Relaxed structures from a DFT study of these cases:
- O in place of one Al atom in the top plane of the Al/Rh-terminated RhAl(110) surface
- O in place of one Al atom 2.2 Å below the Al/Rh-terminated RhAl(110) surface
- O in place of one Al atom 4.3 Å below the Al/Rh-terminated RhAl(110) surface

They can include metastable forms, forms that only their symmetry keeps from distorting, and reference structures, such as a clean host or a free molecule. Many lattices were held, and may come from another functional. Learned potentials proposed many of the starting structures, and made any amorphous part.

A slab (35 Al, 1 O and 36 Rh atoms), relaxed in rev-vdW-DF2 with the first 24 atoms held:
72
Lattice="8.9631 0 0 -2.9877 8.4505 0 0 0 24.1" pbc="T T F"
Rh 4.482 0 5.5
Al 1.992 0.704 5.5
Rh -0.498 1.408 5.5
Al 5.975 2.113 5.5
Rh 3.486 2.817 5.5
Al 0.996 3.521 5.5
Rh -1.494 4.225 5.5
Al 4.979 4.929 5.5
Rh 2.49 5.634 5.5
Al 0 6.338 5.5
Rh -2.49 7.042 5.5
Al 3.984 7.746 5.5
Al 0 0 7.613
Rh 6.473 0.704 7.613
Al 3.984 1.408 7.613
Rh 1.494 2.113 7.613
Al -0.996 2.817 7.613
Rh 5.477 3.521 7.613
Al 2.988 4.225 7.613
Rh 0.498 4.929 7.613
Al -1.992 5.634 7.613
Rh 4.482 6.338 7.613
Al 1.992 7.042 7.613
Rh -0.498 7.746 7.613
Rh 4.482 0 9.72
Al 1.992 0.703 9.71
Rh 8.464 1.408 9.712
Al 5.975 2.112 9.709
Rh 3.482 2.815 9.724
Al 0.997 3.523 9.713
Rh -1.491 4.228 9.712
Al 4.979 4.93 9.712
Rh 2.495 5.633 9.73
Al 0.003 6.338 9.713
Rh 6.472 7.042 9.717
Al 3.982 7.746 9.714
Rh 6.48 0.709 11.81
Rh 1.48 2.106 11.813
Al -0.996 2.819 11.831
Rh 5.488 3.525 11.803
Rh 0.503 4.932 11.816
Al -1.986 5.636 11.837
Rh 4.487 6.339 11.829
Rh -0.508 7.745 11.811
Al 5.972 8.448 11.835
Al 3.987 1.404 11.852
Al 2.993 4.213 11.86
Al 1.987 7.056 11.857
Rh 4.477 0.004 13.881
Rh 8.439 1.397 13.895
Rh 3.493 2.824 13.905
Rh -1.473 4.23 13.884
Rh 2.485 5.635 13.912
Rh -2.481 7.051 13.911
Al 2.009 0.73 13.96
Al 5.946 2.126 13.968
Al 1.005 3.505 13.955
Al 4.989 4.923 13.956
Al 0.007 6.347 13.976
Al 3.97 7.744 13.971
Rh 6.42 0.717 15.925
Rh 1.431 2.087 15.942
Rh 5.571 3.579 15.946
Rh -0.491 7.796 15.931
Rh 0.504 4.895 15.956
Rh 4.49 6.318 15.956
Al 7.98 2.762 16.104
Al 3.031 4.125 16.091
Al -1.957 5.68 16.105
Al 5.933 8.445 16.094
Al 2.049 6.848 16.203
O 1.504 8.414 16.771

A slab (35 Al, 1 O and 36 Rh atoms), relaxed in rev-vdW-DF2 with the first 24 atoms held:
72
Lattice="8.9631 0 0 -2.9877 8.4505 0 0 0 24.1" pbc="T T F"
Rh 4.482 0 5.5
Al 1.992 0.704 5.5
Rh -0.498 1.408 5.5
Al 5.975 2.113 5.5
Rh 3.486 2.817 5.5
Al 0.996 3.521 5.5
Rh -1.494 4.225 5.5
Al 4.979 4.929 5.5
Rh 2.49 5.634 5.5
Al 0 6.338 5.5
Rh -2.49 7.042 5.5
Al 3.984 7.746 5.5
Al 0 0 7.613
Rh 6.473 0.704 7.613
Al 3.984 1.408 7.613
Rh 1.494 2.113 7.613
Al -0.996 2.817 7.613
Rh 5.477 3.521 7.613
Al 2.988 4.225 7.613
Rh 0.498 4.929 7.613
Al -1.992 5.634 7.613
Rh 4.482 6.338 7.613
Al 1.992 7.042 7.613
Rh -0.498 7.746 7.613
Rh 4.481 0.001 9.723
Al 1.994 0.707 9.713
Rh -0.499 1.408 9.707
Al 5.972 2.112 9.709
Rh 3.486 2.817 9.725
Al 1 3.52 9.715
Rh -1.493 4.227 9.712
Al 4.974 4.928 9.712
Rh 2.487 5.633 9.73
Al 0.003 6.34 9.713
Rh -2.489 7.041 9.712
Al 3.979 7.744 9.711
Al 0 0.001 11.821
Rh 6.473 0.706 11.807
Rh 1.492 2.109 11.813
Al -0.994 2.816 11.82
Rh 5.48 3.52 11.81
Rh 0.5 4.931 11.815
Al 6.966 5.633 11.827
Rh 4.471 6.335 11.812
Rh -0.499 7.751 11.81
Al 3.979 1.401 11.87
Al 2.985 4.215 11.875
Al 1.983 7.059 11.875
Rh -0.486 1.413 13.856
Al 5.935 2.091 13.95
Rh 3.472 2.814 13.923
Rh -1.481 4.208 13.874
Al 4.97 4.919 13.944
Rh 2.464 5.644 13.939
Al -0.022 6.338 13.935
Rh 6.458 7.056 13.865
Al 2.022 0.696 14.013
Al 0.996 3.528 13.981
Al 3.98 7.753 13.953
Rh 1.484 8.431 13.966
Rh 6.592 0.774 15.934
Rh 5.514 3.504 15.92
Rh 4.474 6.321 15.943
Rh 1.441 2.11 15.958
Rh 0.377 4.987 16.001
Rh -0.65 7.582 15.986
Al -0.945 2.855 16.089
Al 2.998 4.191 16.082
Al 6.855 5.567 16.06
Al 5.951 8.434 16.085
Al 2.168 7.187 16.19
O 0.827 6.742 17.22

A slab (35 Al, 1 O and 36 Rh atoms), relaxed in rev-vdW-DF2 with the first 24 atoms held:
72
Lattice="8.9631 0 0 -2.9877 8.4505 0 0 0 24.1" pbc="T T F"
Rh 4.482 0 5.5
Al 1.992 0.704 5.5
Rh -0.498 1.408 5.5
Al 5.975 2.113 5.5
Rh 3.486 2.817 5.5
Al 0.996 3.521 5.5
Rh -1.494 4.225 5.5
Al 4.979 4.929 5.5
Rh 2.49 5.634 5.5
Al 0 6.338 5.5
Rh -2.49 7.042 5.5
Al 3.984 7.746 5.5
Al 0 0 7.613
Rh 6.473 0.704 7.613
Al 3.984 1.408 7.613
Rh 1.494 2.113 7.613
Al -0.996 2.817 7.613
Rh 5.477 3.521 7.613
Al 2.988 4.225 7.613
Rh 0.498 4.929 7.613
Al -1.992 5.634 7.613
Rh 4.482 6.338 7.613
Al 1.992 7.042 7.613
Rh -0.498 7.746 7.613
Rh 4.493 0.006 9.708
Al 1.996 0.691 9.728
Rh -0.494 1.407 9.718
Al 5.978 2.114 9.718
Rh 3.486 2.813 9.719
Al 0.993 3.526 9.719
Rh 7.459 4.223 9.712
Al 4.978 4.927 9.718
Rh 2.497 5.638 9.71
Al -0.002 6.343 9.709
Rh 6.46 7.039 9.707
Al 3.983 7.746 9.717
Rh 0.491 4.948 11.748
Rh 6.485 0.703 11.819
Rh 1.493 2.113 11.823
Al 7.969 2.807 11.836
Rh 5.469 3.515 11.825
Al 2.991 4.214 11.833
Al -1.989 5.672 11.841
Rh 4.481 6.337 11.815
Al 1.962 7.071 11.843
Rh -0.498 7.753 11.797
Al 3.987 1.395 11.854
Al -2.978 8.439 11.853
Rh 8.466 1.401 13.912
Rh 3.483 2.809 13.91
Rh 7.413 4.242 13.86
Rh 2.509 5.674 13.856
Rh -2.485 7.028 13.914
Rh 1.517 8.447 13.915
Al 2.029 0.615 13.966
Al 5.98 2.099 13.976
Al 1.052 3.352 13.986
Al 4.957 4.932 13.983
Al 4.011 7.727 13.978
O 0.44 5.062 14.075
Rh 6.503 0.704 15.982
Rh 1.5 2.086 15.994
Rh 5.47 3.507 15.976
Rh 4.469 6.32 15.994
Rh -0.484 7.718 15.964
Al 3.991 1.383 16.131
Rh 0.479 4.975 16.088
Al 6.946 5.651 16.144
Al 1.994 7.075 16.135
Al -2.965 8.417 16.132
Al -0.992 2.812 16.182
Al 2.988 4.202 16.189

A slab (35 Al, 1 O and 36 Rh atoms), relaxed in rev-vdW-DF2 with the first 24 atoms held:
72
Lattice="8.9631 0 0 -2.9877 8.4505 0 0 0 24.1" pbc="T T F"
Rh 4.482 0 5.5
Al 1.992 0.704 5.5
Rh -0.498 1.408 5.5
Al 5.975 2.113 5.5
Rh 3.486 2.817 5.5
Al 0.996 3.521 5.5
Rh -1.494 4.225 5.5
Al 4.979 4.929 5.5
Rh 2.49 5.634 5.5
Al 0 6.338 5.5
Rh -2.49 7.042 5.5
Al 3.984 7.746 5.5
Al 0 0 7.613
Rh 6.473 0.704 7.613
Al 3.984 1.408 7.613
Rh 1.494 2.113 7.613
Al -0.996 2.817 7.613
Rh 5.477 3.521 7.613
Al 2.988 4.225 7.613
Rh 0.498 4.929 7.613
Al -1.992 5.634 7.613
Rh 4.482 6.338 7.613
Al 1.992 7.042 7.613
Rh -0.498 7.746 7.613
Rh 4.492 0.002 9.714
Al 1.998 0.703 9.724
Rh -0.494 1.41 9.719
Al 5.976 2.111 9.717
Rh 3.489 2.816 9.719
Al 1.001 3.525 9.722
Rh 7.468 4.221 9.719
Al 4.965 4.924 9.703
Rh 2.497 5.64 9.713
Al 0.002 6.339 9.714
Rh -2.491 7.045 9.717
Al 3.981 7.748 9.715
Al 6.86 5.594 11.741
Al -0.005 0.014 11.848
Rh 6.48 0.706 11.822
Rh 1.5 2.114 11.828
Rh 5.475 3.514 11.834
Rh 0.569 4.883 11.815
Rh 4.483 6.347 11.823
Rh -0.475 7.826 11.82
Al 3.99 1.408 11.854
Al 7.97 2.803 11.85
Al 2.998 4.226 11.851
Al 1.989 7.046 11.881
O -0.889 6.013 12.999
Rh 4.489 0.005 13.913
Rh 8.463 1.407 13.93
Rh 3.492 2.819 13.917
Rh 2.492 5.635 13.906
Al 2.025 0.714 14
Al 5.97 2.09 13.994
Al 1.021 3.535 13.996
Rh 7.487 4.151 13.968
Al 4.953 4.943 13.987
Rh -2.507 7.118 13.965
Al 3.984 7.746 13.991
Rh 6.481 0.7 16.004
Rh 1.503 2.12 15.989
Rh 5.46 3.522 15.984
Rh 0.495 4.931 15.952
Rh 4.481 6.337 15.996
Rh -0.492 7.744 15.957
Al 3.978 1.394 16.146
Al -1.964 5.644 16.143
Al 1.959 7.024 16.05
Al 0.023 0.001 16.165
Al -0.988 2.828 16.161
Al 2.972 4.24 16.151

A slab (35 Al, 1 O and 36 Rh atoms), relaxed in rev-vdW-DF2 with the first 24 atoms held:
72
Lattice="8.9631 0 0 -2.9877 8.4505 0 0 0 24.1" pbc="T T F"
Rh 4.482 0 5.5
Al 1.992 0.704 5.5
Rh -0.498 1.408 5.5
Al 5.975 2.113 5.5
Rh 3.486 2.817 5.5
Al 0.996 3.521 5.5
Rh -1.494 4.225 5.5
Al 4.979 4.929 5.5
Rh 2.49 5.634 5.5
Al 0 6.338 5.5
Rh -2.49 7.042 5.5
Al 3.984 7.746 5.5
Al 0 0 7.613
Rh 6.473 0.704 7.613
Al 3.984 1.408 7.613
Rh 1.494 2.113 7.613
Al -0.996 2.817 7.613
Rh 5.477 3.521 7.613
Al 2.988 4.225 7.613
Rh 0.498 4.929 7.613
Al -1.992 5.634 7.613
Rh 4.482 6.338 7.613
Al 1.992 7.042 7.613
Rh -0.498 7.746 7.613
Rh 4.493 -0.001 9.711
Al 1.999 0.691 9.729
Rh -0.495 1.409 9.709
Al 5.974 2.111 9.712
Rh 3.483 2.815 9.715
Al 0.993 3.535 9.73
Rh 7.46 4.226 9.708
Al 4.977 4.928 9.713
Rh 2.494 5.64 9.712
Al 0.001 6.339 9.719
Rh 6.468 7.035 9.708
Al 3.983 7.746 9.712
Rh 6.476 0.698 11.809
Al 3.985 1.388 11.847
Rh 1.496 2.114 11.807
Al -0.996 2.823 11.822
Rh 5.467 3.521 11.804
Al 2.97 4.241 11.848
Rh 0.496 4.932 11.803
Rh 4.475 6.338 11.805
Rh -0.49 7.746 11.798
Al -2.976 8.444 11.825
Al -1.961 5.644 11.865
Al 1.954 7.028 11.884
Al 2.014 0.655 13.919
Rh -0.482 1.414 13.869
Al 5.971 2.108 13.928
Rh 3.471 2.811 13.882
Al 0.976 3.568 13.92
Rh 7.464 4.202 13.876
Al 4.952 4.935 13.929
Rh 2.464 5.647 13.941
Rh -2.483 7.055 13.874
Al 4.013 7.741 13.949
Rh 1.496 8.434 13.938
Rh 6.52 0.755 15.942
Rh 1.5 2.112 15.904
Rh 5.445 3.5 15.939
Rh 0.389 4.929 15.932
Rh -0.583 7.676 15.93
Al 6.908 5.588 15.983
Rh 4.507 6.319 15.953
Al 3.98 1.392 16.076
Al -0.997 2.843 16.096
Al 2.975 4.226 16.078
Al -2.983 8.439 16.082
Al 2.192 7.133 16.173
O 0.787 6.613 17.099

A slab (35 Al, 1 O and 36 Rh atoms), relaxed in rev-vdW-DF2 with the first 24 atoms held:
72
Lattice="8.9631 0 0 -2.9877 8.4505 0 0 0 24.1" pbc="T T F"
Rh 4.482 0 5.5
Al 1.992 0.704 5.5
Rh -0.498 1.408 5.5
Al 5.975 2.113 5.5
Rh 3.486 2.817 5.5
Al 0.996 3.521 5.5
Rh -1.494 4.225 5.5
Al 4.979 4.929 5.5
Rh 2.49 5.634 5.5
Al 0 6.338 5.5
Rh -2.49 7.042 5.5
Al 3.984 7.746 5.5
Al 0 0 7.613
Rh 6.473 0.704 7.613
Al 3.984 1.408 7.613
Rh 1.494 2.113 7.613
Al -0.996 2.817 7.613
Rh 5.477 3.521 7.613
Al 2.988 4.225 7.613
Rh 0.498 4.929 7.613
Al -1.992 5.634 7.613
Rh 4.482 6.338 7.613
Al 1.992 7.042 7.613
Rh -0.498 7.746 7.613
Al 1.991 0.714 9.715
Rh -0.498 1.415 9.701
Al 5.972 2.111 9.707
Rh 3.494 2.807 9.695
Rh -1.493 4.224 9.701
Al 4.939 4.914 9.723
Rh 2.493 5.649 9.695
Al 0.006 6.325 9.715
Rh -2.485 7.039 9.711
Al 3.984 7.749 9.708
Rh 1.49 8.449 9.705
Al 1.049 3.544 9.766
Al 0.005 0.017 11.829
Rh 6.477 0.708 11.815
Al 3.953 1.406 11.791
Rh 1.484 2.1 11.822
Al -0.99 2.822 11.829
Rh 5.505 3.454 11.787
Rh 0.489 4.934 11.825
Al -1.967 5.622 11.839
Rh 4.466 6.41 11.787
Al 1.97 7.025 11.792
Rh -0.502 7.744 11.81
O 3.94 4.564 12.853
Rh -0.493 1.414 13.907
Rh 3.511 2.727 13.877
Al 1.029 3.53 13.917
Rh -1.478 4.216 13.913
Rh 2.453 5.721 13.882
Rh -2.472 7.058 13.899
Rh 1.488 8.448 13.895
Al 1.999 0.71 13.955
Al 6.003 2.1 13.988
Al 0.003 6.338 13.96
Al 4.001 7.777 13.985
Al 5.131 4.982 14.129
Rh 1.499 2.132 15.948
Rh 6.482 0.709 15.986
Rh 5.49 3.506 16.012
Rh 0.515 4.919 15.956
Rh 4.491 6.363 16.008
Rh -0.498 7.747 15.968
Al 3.98 1.412 16.113
Al 1.993 7.04 16.116
Al 0.012 0.028 16.15
Al -0.974 2.815 16.158
Al 3.006 4.235 16.176
Al -1.956 5.633 16.193

A slab (35 Al, 1 O and 36 Rh atoms), relaxed in rev-vdW-DF2 with the first 24 atoms held:
72
Lattice="8.9631 0 0 -2.9877 8.4505 0 0 0 24.1" pbc="T T F"
Rh 4.482 0 5.5
Al 1.992 0.704 5.5
Rh -0.498 1.408 5.5
Al 5.975 2.113 5.5
Rh 3.486 2.817 5.5
Al 0.996 3.521 5.5
Rh -1.494 4.225 5.5
Al 4.979 4.929 5.5
Rh 2.49 5.634 5.5
Al 0 6.338 5.5
Rh -2.49 7.042 5.5
Al 3.984 7.746 5.5
Al 0 0 7.613
Rh 6.473 0.704 7.613
Al 3.984 1.408 7.613
Rh 1.494 2.113 7.613
Al -0.996 2.817 7.613
Rh 5.477 3.521 7.613
Al 2.988 4.225 7.613
Rh 0.498 4.929 7.613
Al -1.992 5.634 7.613
Rh 4.482 6.338 7.613
Al 1.992 7.042 7.613
Rh -0.498 7.746 7.613
Rh 3.473 2.839 9.643
Al 1.991 0.696 9.715
Rh 8.458 1.405 9.715
Al 5.978 2.108 9.717
Al 0.998 3.56 9.736
Rh 7.463 4.225 9.703
Al 4.951 4.955 9.741
Rh 2.49 5.64 9.695
Al 0.012 6.327 9.729
Rh -2.477 7.043 9.711
Al 3.986 7.733 9.729
Rh 1.495 8.448 9.717
Rh 6.475 0.701 11.829
Al 4.045 1.24 11.839
Rh 1.412 2.116 11.825
Al 7.949 2.825 11.85
Rh 5.528 3.575 11.838
Rh 0.485 4.92 11.834
Rh 4.517 6.346 11.836
Al 2.037 6.936 11.843
Rh -0.496 7.744 11.83
Al 5.975 8.436 11.847
O 3.434 2.932 11.851
Al -1.964 5.627 11.851
Rh 8.454 1.401 13.918
Rh -1.489 4.224 13.939
Rh 2.505 5.623 13.933
Rh -2.464 7.046 13.927
Rh 1.497 8.442 13.912
Al 1.996 0.702 13.984
Al 5.984 2.105 13.989
Rh 3.484 2.862 13.982
Al 0.995 3.551 13.967
Al 4.973 4.96 13.974
Al 0.017 6.322 13.974
Al 3.995 7.732 13.971
Rh 6.466 0.69 15.977
Rh 1.478 2.114 15.98
Rh 5.497 3.526 15.991
Rh 0.499 4.921 15.994
Rh 4.511 6.347 15.994
Rh -0.481 7.743 15.979
Al 0.01 0.016 16.15
Al 3.983 1.413 16.122
Al 2.996 4.235 16.15
Al 2.011 7.009 16.106
Al 7.966 2.807 16.162
Al -1.98 5.625 16.155
